Relaxed surfaces of Zr3GaO (Cmcm)

Miller indices refer to the conventional cell with roughly a = 3.4 Å, b = 11.0 Å, c = 8.6 Å. A slab's termination, or an adsorbate's site, needn't be the most stable one. Unless it was free, the lattice is the bulk crystal's, which may come from another functional.

A (130) slab (10 Ga, 10 O and 30 Zr atoms), relaxed in LDA:
50
Lattice="7.5117 0 0 0 8.5836 0 0 0 26.2355" pbc="T T F"
Ga 1.997 6.438 7.439
Zr 4.685 6.438 7.931
Zr 7.253 4.754 7.987
Zr 7.253 8.122 7.987
O 5.079 0.025 8.111
O 5.079 4.267 8.111
Ga 0.701 2.146 8.317
Zr 2.907 0.426 8.452
Zr 2.907 3.866 8.452
Zr 5.492 2.146 8.628
Ga 7.076 6.438 10.083
Zr 2.308 6.438 10.191
Zr 4.953 4.703 10.417
Zr 4.953 8.172 10.417
O 2.738 0.018 10.611
O 2.738 4.274 10.611
Zr 0.524 0.471 10.781
Zr 0.524 3.821 10.781
Zr 3.196 2.146 11.021
Ga 5.908 2.146 11.275
Ga 4.779 6.438 12.541
Zr 2.613 4.722 12.834
Zr 0.001 6.438 12.755
Zr 2.613 8.153 12.834
O 0.414 0 13.118
O 0.414 4.292 13.118
Zr 5.727 0.43 13.402
Zr 5.727 3.861 13.402
Zr 0.828 2.146 13.48
Ga 3.562 2.146 13.695
Ga 2.433 6.438 14.96
Zr 5.144 6.438 15.214
Zr 0.304 4.763 15.454
Zr 0.304 8.113 15.454
O 5.602 4.309 15.625
O 5.602 8.566 15.625
Zr 3.387 0.411 15.818
Zr 3.387 3.88 15.818
Zr 6.033 2.146 16.045
Ga 1.264 2.146 16.152
Zr 2.849 6.438 17.608
Zr 5.433 4.718 17.783
Zr 5.433 8.158 17.783
Ga 0.128 6.438 17.919
O 3.261 4.317 18.124
O 3.261 8.558 18.124
Zr 1.088 0.462 18.249
Zr 1.088 3.83 18.249
Zr 3.656 2.146 18.305
Ga 6.343 2.146 18.796

A (010) slab (12 Ga, 12 O and 36 Zr atoms), relaxed in LDA:
60
Lattice="6.8839 0 0 0 8.5836 0 0 0 31.3683" pbc="T T F"
O 0 4.403 7.755
O 0 8.472 7.755
Zr 6.883 6.438 8.118
Zr 3.444 6.438 8.369
Zr 1.646 0.383 8.889
Zr 5.237 0.382 8.888
Zr 1.646 3.909 8.889
Zr 5.237 3.909 8.888
Ga 3.441 2.146 10.211
Ga -0.001 2.146 10.268
Ga 1.648 6.438 10.297
Ga 5.236 6.438 10.299
Zr 3.442 4.728 11.484
Zr 3.442 8.147 11.484
Zr 0.001 4.664 11.552
Zr 0.001 8.211 11.552
Zr 1.74 2.146 12.381
Zr 5.143 2.146 12.379
O 5.148 0.001 12.956
O 1.736 4.293 12.958
O 5.148 4.291 12.956
O 1.736 8.582 12.958
Zr 1.725 6.438 13.535
Zr 5.16 6.438 13.529
Zr 3.442 0.419 14.377
Zr 6.883 0.42 14.385
Zr 3.442 3.873 14.377
Zr 6.883 3.872 14.385
Ga 1.726 2.146 15.703
Ga 5.157 2.146 15.703
Ga 3.448 6.438 15.666
Ga 6.879 6.438 15.665
Zr 1.722 4.712 16.983
Zr 5.162 4.711 16.991
Zr 1.722 8.163 16.983
Zr 5.162 8.165 16.991
Zr 3.445 2.146 17.839
Zr 6.88 2.146 17.834
O 3.457 -0.001 18.412
O 6.869 0.001 18.41
O 3.457 4.292 18.412
O 6.869 4.29 18.41
Zr 3.462 6.438 18.989
Zr 6.865 6.438 18.987
Zr 1.72 0.372 19.817
Zr 1.72 3.92 19.817
Zr 5.163 0.436 19.884
Zr 5.163 3.855 19.884
Ga 0.073 2.146 21.071
Ga 3.369 2.146 21.069
Ga 1.722 6.438 21.1
Ga 5.163 6.438 21.157
Zr 0.075 4.675 22.48
Zr 3.368 4.674 22.48
Zr 0.075 8.201 22.48
Zr 3.368 8.201 22.48
Zr 5.161 2.146 22.999
Zr 1.722 2.146 23.251
O 1.721 0.112 23.613
O 1.721 4.18 23.613

A (131) slab (10 Ga, 10 O and 30 Zr atoms), relaxed in LDA with the first 20 atoms held:
50
Lattice="7.5117 0 0 2.3658 8.9403 0 0 0 26.3871" pbc="T T F"
Zr 7.362 7.221 10.932
O 5.146 7.542 11.309
Zr 2.93 7.863 11.686
Zr 3.211 0.548 12.301
Zr 4.996 3.196 12.364
Ga 5.937 0.489 12.502
O 2.78 2.722 12.509
Ga 7.135 4.955 12.516
Zr 8.076 2.249 12.655
Zr 2.349 4.897 12.718
Zr 4.996 6.521 13.332
O 2.78 6.843 13.709
Zr 8.076 7.164 14.086
Zr 3.211 8.789 14.701
Zr 2.631 2.497 14.764
O 7.926 2.023 14.91
Ga 4.77 4.256 14.917
Ga 5.937 8.73 14.902
Zr 5.71 1.55 15.055
Zr 7.495 4.198 15.118
Ga 3.309 1.987 7.602
Ga 4.417 6.399 7.643
Zr 0.606 2.019 7.73
O 7.527 4.119 7.654
Zr 2.207 4.595 7.699
Zr 5.344 3.728 7.974
Zr 7.121 6.229 8.055
Zr 2.196 7.887 8.566
O 7.494 8.171 8.903
Zr 5.281 8.61 9.232
Zr 5.552 1.186 9.779
Zr 7.361 3.874 10.019
O 5.145 3.42 10.138
Ga 1.979 5.663 10.146
Ga 0.782 1.146 10.175
Zr 2.924 2.931 10.201
Zr 4.72 5.615 10.311
Zr 2.645 5.77 15.833
O 7.942 6.147 16.086
Zr 5.665 6.519 16.509
Zr 8.339 8.11 17.02
Zr 7.77 1.861 17.108
Zr 3.392 0.852 17.364
O 5.584 1.272 17.375
Zr 5.179 3.413 17.383
Ga 3.516 8.126 17.382
Ga 2.453 3.472 17.683
Zr 7.701 5.103 17.976
O 5.583 5.253 18.396
Zr 3.607 5.774 18.644

A (132) slab (10 Ga, 10 O and 30 Zr atoms), relaxed in LDA:
50
Lattice="7.5117 0 0 -2.7801 9.9338 0 0 0 25.0966" pbc="T T F"
Ga 3.259 1.641 7.605
Zr 0.554 1.614 7.778
Zr 4.353 8.445 7.941
O -0.009 3.696 8.151
Zr 2.168 4.143 8.314
Zr 5.327 3.229 8.368
O 2.335 8.668 8.375
Ga 4.434 5.837 8.654
Zr 0.175 8.93 8.689
Zr -0.386 5.67 9.042
Zr 5.533 0.421 9.617
Ga 0.785 0.191 9.926
Zr 2.246 7.125 9.888
Zr 2.884 1.933 10.353
O 5.11 2.471 10.411
Zr -0.171 2.925 10.409
O 0.005 7.39 10.37
Zr 5.298 7.59 10.766
Ga 1.966 4.584 10.959
Zr 4.696 4.531 11.109
Zr 0.432 9.067 11.771
Ga 3.17 8.965 11.964
Zr -0.152 5.937 12.138
O 2.78 1.192 12.548
Zr 4.994 1.683 12.487
O 5.146 6.159 12.548
Zr 0.566 0.701 12.609
Zr 2.933 6.38 12.958
Ga -0.39 3.352 13.133
Zr 2.348 3.25 13.325
Zr -1.916 7.786 13.988
Ga 0.814 7.733 14.138
Zr 4.994 4.727 14.33
Zr 2.676 0.45 14.743
O 2.775 4.927 14.727
Zr 2.951 9.392 14.687
O -2.33 9.846 14.686
Ga 4.776 2.193 15.17
Zr 0.534 5.192 15.209
Zr 0.027 1.962 15.48
Zr 3.166 6.647 16.054
Zr 2.606 3.387 16.408
Ga -1.654 6.481 16.443
O 0.445 3.649 16.721
Zr 4.964 9.088 16.729
Zr 0.613 8.174 16.782
O 2.789 8.621 16.946
Zr 5.939 3.872 17.156
Zr 5.006 0.769 17.319
Ga 2.301 0.742 17.491
